Relaxed structures: Pd(111) on SnO2-ended BaSnO3(001) (cubic perovskite structure)

The metal film is strained to fit the substrate, and the learned potential PET-MAD placed it. DFT then relaxed the substrate's upper half and the film's two nearest planes, with the rest of the film rigid.

The substrate's slab alone (12 Ba, 36 O and 12 Sn atoms), relaxed in r2SCAN+rVV10:
60
Lattice="-8.2366 0 0 -4.1183 -12.3549 0 0 0 26.2722" pbc="T T F"
O -10.296 -10.295 5.5
O -6.177 -10.295 5.5
O -6.177 -6.177 5.5
O -2.059 -6.177 5.5
O -6.177 -2.059 5.5
O -2.059 -2.059 5.5
Ba -8.236 -8.237 5.596
Ba -4.118 -8.237 5.596
Ba -8.236 -4.119 5.596
Ba -4.118 -4.119 5.596
Ba -4.118 0 5.596
Ba 0 0 5.596
Sn -10.296 -10.296 7.537
O -8.237 -10.296 7.537
Sn -6.178 -10.296 7.537
O -4.118 -10.296 7.537
O -10.296 -8.237 7.537
O -6.177 -8.237 7.537
O -8.237 -6.178 7.537
Sn -6.177 -6.178 7.537
O -4.118 -6.178 7.537
Sn -2.059 -6.178 7.537
O -6.177 -4.118 7.537
O -2.059 -4.118 7.537
O -8.237 -2.059 7.537
Sn -6.178 -2.059 7.537
O -4.118 -2.059 7.537
Sn -2.059 -2.059 7.537
O -6.178 0 7.537
O -2.059 0 7.537
O -10.296 -10.296 9.612
O -6.178 -10.296 9.612
O -6.178 -6.178 9.612
O -2.059 -6.178 9.612
O -6.178 -2.06 9.612
O -2.059 -2.06 9.612
Ba -8.237 -8.237 9.662
Ba -4.119 -8.237 9.662
Ba -8.237 -4.119 9.662
Ba -4.119 -4.119 9.662
Ba -4.119 0 9.662
Ba 0 0 9.662
Sn -10.296 -10.297 11.629
Sn -6.178 -10.297 11.629
Sn -6.178 -6.179 11.629
Sn -2.06 -6.179 11.629
Sn -6.178 -2.06 11.629
Sn -2.06 -2.06 11.629
O -8.237 -10.297 11.653
O -4.119 -10.297 11.653
O -10.296 -8.238 11.653
O -6.178 -8.238 11.653
O -8.237 -6.179 11.653
O -4.119 -6.179 11.653
O -6.178 -4.119 11.653
O -2.06 -4.119 11.653
O -8.237 -2.061 11.653
O -4.119 -2.061 11.653
O -6.178 -0.001 11.653
O -2.06 -0.001 11.653

The strained film alone (60 Pd atoms), relaxed in r2SCAN+rVV10:
60
Lattice="-8.2366 0 0 -4.1183 -12.3549 0 0 0 26.2722" pbc="T T F"
Pd -10.71 -12.353 13.967
Pd -7.964 -12.353 13.967
Pd -5.219 -12.353 13.967
Pd -9.337 -9.882 13.967
Pd -6.592 -9.882 13.967
Pd -3.846 -9.882 13.967
Pd -7.964 -7.411 13.967
Pd -5.219 -7.411 13.967
Pd -2.473 -7.411 13.967
Pd -9.337 -4.94 13.967
Pd -6.592 -4.94 13.967
Pd -3.846 -4.94 13.967
Pd -7.964 -2.469 13.967
Pd -5.219 -2.469 13.967
Pd -2.473 -2.469 13.967
Pd -10.713 -10.761 16.191
Pd -7.968 -10.761 16.191
Pd -5.222 -10.761 16.191
Pd -9.34 -8.29 16.191
Pd -6.595 -8.29 16.191
Pd -3.849 -8.29 16.191
Pd -7.968 -5.819 16.191
Pd -5.222 -5.819 16.191
Pd -2.477 -5.819 16.191
Pd -9.34 -3.348 16.191
Pd -6.595 -3.348 16.191
Pd -3.849 -3.348 16.191
Pd -7.968 -0.877 16.191
Pd -5.222 -0.877 16.191
Pd -2.477 -0.877 16.191
Pd -12.085 -11.632 18.381
Pd -9.34 -11.632 18.381
Pd -6.594 -11.632 18.381
Pd -10.712 -9.161 18.381
Pd -7.967 -9.161 18.381
Pd -5.221 -9.161 18.381
Pd -9.339 -6.69 18.381
Pd -6.594 -6.69 18.381
Pd -3.849 -6.69 18.381
Pd -7.967 -4.219 18.381
Pd -5.221 -4.219 18.381
Pd -2.476 -4.219 18.381
Pd -6.594 -1.748 18.381
Pd -3.849 -1.748 18.381
Pd -1.103 -1.748 18.381
Pd -9.34 -9.984 20.628
Pd -6.594 -9.984 20.628
Pd -3.848 -9.984 20.628
Pd -10.712 -7.513 20.628
Pd -7.967 -7.513 20.628
Pd -5.221 -7.513 20.628
Pd -9.34 -5.042 20.628
Pd -6.594 -5.042 20.628
Pd -3.848 -5.042 20.628
Pd -7.967 -2.571 20.628
Pd -5.221 -2.571 20.628
Pd -2.476 -2.571 20.628
Pd -6.594 -0.1 20.628
Pd -3.848 -0.1 20.628
Pd -1.103 -0.1 20.628
